Relaxed surfaces of Cu3RuO6 (R-3)

Miller indices refer to the conventional cell with roughly a = 8.8 Å, c = 9.3 Å. A slab's termination, or an adsorbate's site, needn't be the most stable one. Unless it was free, the lattice is the bulk crystal's, which may come from another functional.

A (12-32) slab with O added as an adsorbate (Cu24O49Ru8, net moment 1.1 μB), relaxed in r2SCAN with the first 40 atoms held:
81
Lattice="7.9036 0 0 -0.8802 10.5032 0 0 0 23.6678" pbc="T T F"
O 3.676 6.258 6.339
O 3.501 9.108 6.323
O 7.115 3.513 6.509
Cu 7.318 5.308 6.626
O 5.894 9.155 6.629
O 3.963 1.016 6.734
Cu 4.779 7.665 6.721
Cu 4.637 10.476 6.736
O 1.151 0.371 6.805
O 1.177 5.73 6.776
Cu 0.362 2.104 6.9
O 1.998 3.02 7.055
O 4.358 3.814 7.09
Ru 2.835 4.864 7.069
O 1.042 8.391 7.084
Ru 1.914 10.002 7.065
O 6.108 6.479 7.377
O 6.638 1.193 7.472
Cu -0.743 9.589 7.923
Cu 5.966 3.722 8.024
Cu 3.385 2.259 8.195
Cu 1.017 7.001 8.298
O 2.576 5.009 8.884
O 2.245 10.235 8.865
O 7.317 3.017 9.175
O 4.336 7.172 9.245
O 0.031 5.708 9.283
O 6.939 8.234 9.254
O 0.428 0.367 9.391
O 4.843 2.067 9.385
Cu 0.969 4.045 9.384
Ru 6.119 6.497 9.371
Cu 3.456 8.847 9.44
Ru 6.638 1.25 9.454
O 5.316 4.708 9.507
O 4.98 9.941 9.713
O 1.865 7.827 9.803
O 2.136 2.646 9.86
Cu 2.012 0.191 10.369
Cu 3.404 5.933 10.355
Cu 4.996 3.359 10.797
Cu 6.327 9.088 10.804
O 6.275 6.605 11.308
O 6.484 1.381 11.398
O 2.475 9.854 11.451
Cu 4.863 0.435 11.681
O 3.048 4.594 11.669
Ru 1.713 8.044 11.736
Ru 2.208 2.84 11.774
Cu 7.401 5.185 11.819
O 3.526 7.206 11.763
O 0.026 8.935 11.78
O 1.422 1.097 11.889
O 4.035 2.141 11.906
O 0.482 3.601 12.03
O 1.015 6.273 12.028
O 5.936 4.103 12.203
O 5.189 9.507 12.325
Cu 5.017 6.726 12.814
Cu 6.736 2.492 12.996
Cu 2.371 5.563 13.184
Cu 0.24 10.298 13.209
O 1.759 8.159 13.721
O 2.199 2.902 13.813
O 7.253 0.956 14.027
O 4.037 5.634 14.093
O 6.378 6.249 14.085
Ru 5.524 9.846 14.072
Cu 0.116 7.239 14.275
O -0.721 8.988 14.331
Cu 3.506 1.768 14.378
O 2.413 0.278 14.468
Cu 0.898 3.997 14.498
Cu 2.804 9.468 14.496
O 7.024 3.697 14.582
O 4.737 3.054 14.711
O 1.243 5.788 14.687
O 4.783 0.392 14.757
O 4.42 8.574 14.796
Ru 5.457 4.711 14.879
O 5.404 5.062 16.497

A (12-32) slab with H added as an adsorbate (Cu18HO36Ru6, net moment 1.2 μB), relaxed in RPBE with the first 35 atoms held:
61
Lattice="8.1141 0 0 -0.8473 10.7344 0 0 0 21.397" pbc="T T F"
O 3.428 9.683 5.98
O 1.512 5.404 6.057
O 7.317 3.585 6.414
O 6.035 9.325 6.515
Cu 5.633 0.068 6.6
O 1.454 0.464 6.598
Cu -0.293 5.413 6.556
O 3.738 6.605 6.689
Cu 5.153 7.713 6.668
Cu 0.485 2.208 6.809
O 4.084 1.183 6.928
O 4.479 4.055 6.869
Ru 2.961 4.998 7.079
Ru 2.059 10.299 7.076
O 1.394 8.585 7.213
O 2.072 3.153 7.344
O 7.051 0.986 7.46
O 6.556 6.568 7.456
Cu 6.181 3.879 7.928
Cu 7.019 9.872 8.039
Cu 1.213 7.194 8.441
Cu 3.409 2.351 8.465
O 2.669 5.222 8.931
O 2.488 10.499 8.915
O 7.606 3.065 9.085
O 7.196 8.434 9.343
Ru 6.843 1.273 9.449
O 5.101 2.215 9.417
Cu 1.041 4.201 9.395
Ru 6.42 6.64 9.449
O 4.591 7.339 9.427
O 0.471 0.331 9.48
O 0.134 5.942 9.47
Cu 3.684 9.079 9.502
O 5.643 4.846 9.554
O 5.183 10.277 9.869
O 2.321 2.834 10.095
Cu 3.757 5.949 10.426
O 2.236 7.844 10.407
Cu 1.797 0.221 10.844
Cu 5.783 3.41 10.831
Cu 6.581 9.317 10.932
O 6.581 1.616 11.481
O 6.397 6.735 11.46
O 3.272 4.826 11.794
Ru 2.609 3.136 11.928
O 0.194 9.325 11.871
O 2.471 10.253 11.861
Cu 4.973 0.473 12.093
Ru 1.776 8.335 12.096
O 1.324 1.638 12.203
Cu -0.212 2.694 12.325
Cu -0.342 5.592 12.312
O 4.001 2.169 12.436
O 6.638 4.076 12.373
Cu 4.967 7.569 12.362
O 5.506 9.714 12.551
O 1.038 3.995 12.772
O 0.838 6.936 12.758
O 3.294 7.979 13.014
H 6.117 9.934 13.277

A (12-32) slab with H added as an adsorbate (Cu18HO36Ru6, net moment 0.7 μB), relaxed in RPBE with the first 35 atoms held:
61
Lattice="8.1141 0 0 -0.8473 10.7344 0 0 0 21.397" pbc="T T F"
O 3.428 9.683 5.98
O 1.512 5.404 6.057
O 7.317 3.585 6.414
O 6.035 9.325 6.515
Cu 5.633 0.068 6.6
O 1.454 0.464 6.598
Cu -0.293 5.413 6.556
O 3.738 6.605 6.689
Cu 5.153 7.713 6.668
Cu 0.485 2.208 6.809
O 4.084 1.183 6.928
O 4.479 4.055 6.869
Ru 2.961 4.998 7.079
Ru 2.059 10.299 7.076
O 1.394 8.585 7.213
O 2.072 3.153 7.344
O 7.051 0.986 7.46
O 6.556 6.568 7.456
Cu 6.181 3.879 7.928
Cu 7.019 9.872 8.039
Cu 1.213 7.194 8.441
Cu 3.409 2.351 8.465
O 2.669 5.222 8.931
O 2.488 10.499 8.915
O 7.606 3.065 9.085
O 7.196 8.434 9.343
Ru 6.843 1.273 9.449
O 5.101 2.215 9.417
Cu 1.041 4.201 9.395
Ru 6.42 6.64 9.449
O 4.591 7.339 9.427
O 0.471 0.331 9.48
O 0.134 5.942 9.47
Cu 3.684 9.079 9.502
O 5.643 4.846 9.554
O 5.172 10.256 9.903
O 2.337 2.77 10.08
O 2.045 8.085 10.211
Cu 3.904 5.809 10.51
Cu 1.917 0.164 10.676
Cu 5.85 3.413 10.926
Cu 6.572 9.381 10.937
O 6.759 1.629 11.423
O 6.453 6.696 11.4
O 4.026 4.232 11.667
Ru 2.882 2.778 11.861
O 0.212 9.232 11.85
Ru 2.017 8.012 12.024
O 1.49 1.297 12.159
Cu 0.093 2.567 12.243
O 3.564 6.976 12.157
O 7.029 4.008 12.342
Cu -0.296 5.681 12.359
Cu 5.244 7.814 12.418
Cu 5.112 0.096 12.476
O 4.105 1.681 12.571
O 2.65 9.608 12.594
O 5.669 9.613 12.639
H 0.073 9.661 12.715
O 1.55 3.657 12.781
O 0.984 6.873 12.948

A (12-32) slab with OH added as an adsorbate (Cu18HO37Ru6, net moment 1.6 μB), relaxed in RPBE with the first 35 atoms held:
62
Lattice="8.1141 0 0 -0.8473 10.7344 0 0 0 21.397" pbc="T T F"
O 3.428 9.683 5.98
O 1.512 5.404 6.057
O 7.317 3.585 6.414
O 6.035 9.325 6.515
Cu 5.633 0.068 6.6
O 1.454 0.464 6.598
Cu -0.293 5.413 6.556
O 3.738 6.605 6.689
Cu 5.153 7.713 6.668
Cu 0.485 2.208 6.809
O 4.084 1.183 6.928
O 4.479 4.055 6.869
Ru 2.961 4.998 7.079
Ru 2.059 10.299 7.076
O 1.394 8.585 7.213
O 2.072 3.153 7.344
O 7.051 0.986 7.46
O 6.556 6.568 7.456
Cu 6.181 3.879 7.928
Cu 7.019 9.872 8.039
Cu 1.213 7.194 8.441
Cu 3.409 2.351 8.465
O 2.669 5.222 8.931
O 2.488 10.499 8.915
O 7.606 3.065 9.085
O 7.196 8.434 9.343
Ru 6.843 1.273 9.449
O 5.101 2.215 9.417
Cu 1.041 4.201 9.395
Ru 6.42 6.64 9.449
O 4.591 7.339 9.427
O 0.471 0.331 9.48
O 0.134 5.942 9.47
Cu 3.684 9.079 9.502
O 5.643 4.846 9.554
O 5.22 10.245 9.706
O 2.313 2.866 10.054
Cu 3.757 5.95 10.413
O 2.237 7.878 10.353
Cu 1.909 0.337 10.774
Cu 5.421 3.433 10.895
Cu 6.586 9.394 10.923
O 6.812 1.39 11.413
O 6.312 6.719 11.481
O 3.211 4.866 11.785
O 0.256 9.46 11.788
O 2.552 10.309 11.816
Cu 5.098 0.438 12.025
Ru 1.763 8.378 12.037
O 1.418 1.769 12.14
O 4.362 2.29 12.102
Ru 2.677 3.196 12.145
Cu 7.889 2.719 12.199
Cu -0.404 5.578 12.215
O 6.564 4.045 12.266
Cu 5.019 7.851 12.372
O 5.431 9.708 12.397
O 0.851 4.125 12.717
O 0.745 7.005 12.653
O 3.242 7.955 12.975
O 2.939 3.14 14.049
H 2.129 3.523 14.444

A (12-32) slab with CH3 added as an adsorbate (CCu24H3O48Ru8, net moment 2 μB), relaxed in r2SCAN with the first 40 atoms held:
84
Lattice="7.9036 0 0 -0.8802 10.5032 0 0 0 23.6678" pbc="T T F"
O 3.676 6.258 6.339
O 3.501 9.108 6.323
O 7.115 3.513 6.509
Cu 7.318 5.308 6.626
O 5.894 9.155 6.629
O 3.963 1.016 6.734
Cu 4.779 7.665 6.721
Cu 4.637 10.476 6.736
O 1.151 0.371 6.805
O 1.177 5.73 6.776
Cu 0.362 2.104 6.9
O 1.998 3.02 7.055
O 4.358 3.814 7.09
Ru 2.835 4.864 7.069
O 1.042 8.391 7.084
Ru 1.914 10.002 7.065
O 6.108 6.479 7.377
O 6.638 1.193 7.472
Cu -0.743 9.589 7.923
Cu 5.966 3.722 8.024
Cu 3.385 2.259 8.195
Cu 1.017 7.001 8.298
O 2.576 5.009 8.884
O 2.245 10.235 8.865
O 7.317 3.017 9.175
O 4.336 7.172 9.245
O 0.031 5.708 9.283
O 6.939 8.234 9.254
O 0.428 0.367 9.391
O 4.843 2.067 9.385
Cu 0.969 4.045 9.384
Ru 6.119 6.497 9.371
Cu 3.456 8.847 9.44
Ru 6.638 1.25 9.454
O 5.316 4.708 9.507
O 4.98 9.941 9.713
O 1.865 7.827 9.803
O 2.136 2.646 9.86
Cu 2.012 0.191 10.369
Cu 3.404 5.933 10.355
Cu 6.338 9.117 10.796
Cu 4.944 3.369 10.853
O 6.41 1.506 11.34
O 6.178 6.606 11.302
O 2.459 9.849 11.477
Cu 4.869 0.434 11.723
O 3.096 4.579 11.67
Ru 1.709 8.018 11.716
Ru 2.257 2.811 11.779
Cu 7.354 5.245 11.829
O 3.486 7.218 11.787
O -0.001 8.905 11.791
O 1.391 1.075 11.914
O 3.998 2.108 11.953
O 0.448 3.633 11.966
O 1.021 6.277 12.075
O 5.243 9.602 12.31
O 5.864 4.136 12.469
Cu 7.5 2.157 12.729
Cu 4.987 7.13 12.898
Cu 2.418 5.477 13.192
Cu 0.341 10.171 13.23
O 1.709 8.086 13.722
O 2.195 2.873 13.786
O 6.332 6.342 13.959
O 7.174 1.025 14.085
Ru 5.53 9.861 14.122
Ru 5.494 4.462 14.233
Cu 0.035 7.257 14.205
O 4.012 5.452 14.263
Cu 3.51 1.634 14.434
Cu 0.669 3.717 14.443
O 4.366 8.309 14.392
O -0.747 9.003 14.397
Cu 2.802 9.344 14.429
O 2.399 0.155 14.572
O 1.235 5.687 14.74
O 4.691 2.96 14.794
O 4.797 0.205 14.867
O 6.969 4.151 15.177
C 1.778 5.891 16.05
H 2.323 6.836 16.082
H 2.474 5.087 16.296
H 0.959 5.901 16.772
